Relaxed structures: P63/mmc Co(0001) on Im-3m V(110)

6 cells of Co(0001) on 5 of V(110), with [11-20] along [1-13]; the film is strained by +0.7% and −1.4% in the plane and +0.4% along its normal. The learned potential PET-MAD placed the film on the substrate, for up to three pairs of terminations. DFT then relaxed up to 6 Å on each side of the interface, with the rest of the substrate held and the rest of the film rigid, and the same atoms of each slab alone.

The interface (Co36V30), relaxed in r2SCAN+rVV10:
66
Lattice="0.8599 4.8645 0 -6.0195 2.4322 0 0 0 35.84" pbc="T T F"
V -1.717 1.204 6.694
V -5.157 3.636 6.694
V -2.577 3.636 6.694
V 0.002 3.636 6.694
V -3.437 6.069 6.694
V -3.439 2.423 8.659
V -0.859 2.423 8.659
V -4.299 4.855 8.659
V -1.719 4.855 8.659
V -5.159 7.288 8.659
V -1.721 1.214 10.793
V -5.16 3.647 10.793
V -2.581 3.647 10.793
V -0.001 3.647 10.793
V -3.441 6.079 10.793
V -0.002 0.007 12.88
V -3.438 2.432 12.882
V -0.856 2.437 12.852
V -4.294 4.869 12.887
V -1.714 4.864 12.879
V -1.72 1.211 14.945
V 0.009 3.669 14.945
V -5.152 3.658 14.962
V -2.575 3.655 14.956
V -3.435 6.082 14.971
V -3.358 2.413 17.029
V -0.864 2.442 17.041
V -5.976 2.529 17.012
V -1.729 4.798 17.024
V -4.374 4.872 17.035
Co -2.156 0.963 19.109
Co 0.42 4.037 19.102
Co 0.123 1.667 19.181
Co -4.173 2.513 19.175
Co -1.849 3.348 19.181
Co -3.572 4.983 19.196
Co -0.811 0.571 21.119
Co -2.715 2.206 21.133
Co -0.417 2.997 21.132
Co -4.151 6.266 21.149
Co -4.531 3.853 21.155
Co -2.232 4.656 21.152
Co -2.206 0.893 23.193
Co 0.081 1.694 23.191
Co -4.078 2.507 23.194
Co -1.787 3.321 23.187
Co 0.505 4.127 23.198
Co -3.644 4.945 23.19
Co -0.823 0.599 25.165
Co -2.686 2.221 25.165
Co -0.393 3.031 25.165
Co -4.549 3.842 25.165
Co -2.256 4.653 25.165
Co -4.12 6.274 25.165
Co 0.085 1.68 27.175
Co -4.072 2.491 27.175
Co -1.778 3.302 27.175
Co 0.515 4.112 27.175
Co -3.642 4.923 27.175
Co -1.349 5.734 27.175
Co -0.823 0.599 29.184
Co -2.686 2.221 29.184
Co -0.393 3.031 29.184
Co -4.549 3.842 29.184
Co -2.256 4.653 29.184
Co -4.12 6.274 29.184

The strained slab of P63/mmc Co(0001) alone (Co36), relaxed in r2SCAN+rVV10:
36
Lattice="0.8599 4.8645 0 -6.0195 2.4322 0 0 0 24" pbc="T T F"
Co 0.07 1.693 7.026
Co -4.086 2.504 7.026
Co -1.793 3.314 7.026
Co 0.5 4.125 7.026
Co -3.656 4.936 7.026
Co -1.363 5.747 7.026
Co -0.842 0.599 8.957
Co -2.705 2.221 8.957
Co -0.412 3.031 8.957
Co -4.568 3.842 8.957
Co -2.275 4.653 8.957
Co -4.138 6.274 8.957
Co 0.078 1.696 11.026
Co -4.078 2.506 11.026
Co -1.785 3.317 11.026
Co 0.508 4.128 11.026
Co -3.648 4.939 11.026
Co -1.355 5.749 11.026
Co -0.833 0.605 13.005
Co -2.696 2.227 13.005
Co -0.403 3.038 13.005
Co -4.559 3.848 13.005
Co -2.266 4.659 13.005
Co -4.129 6.281 13.005
Co 0.075 1.686 15.014
Co -4.081 2.497 15.014
Co -1.788 3.308 15.014
Co 0.505 4.119 15.014
Co -3.651 4.929 15.014
Co -1.358 5.74 15.014
Co -0.833 0.605 17.023
Co -2.696 2.227 17.023
Co -0.403 3.038 17.023
Co -4.559 3.848 17.023
Co -2.266 4.659 17.023
Co -4.129 6.281 17.023
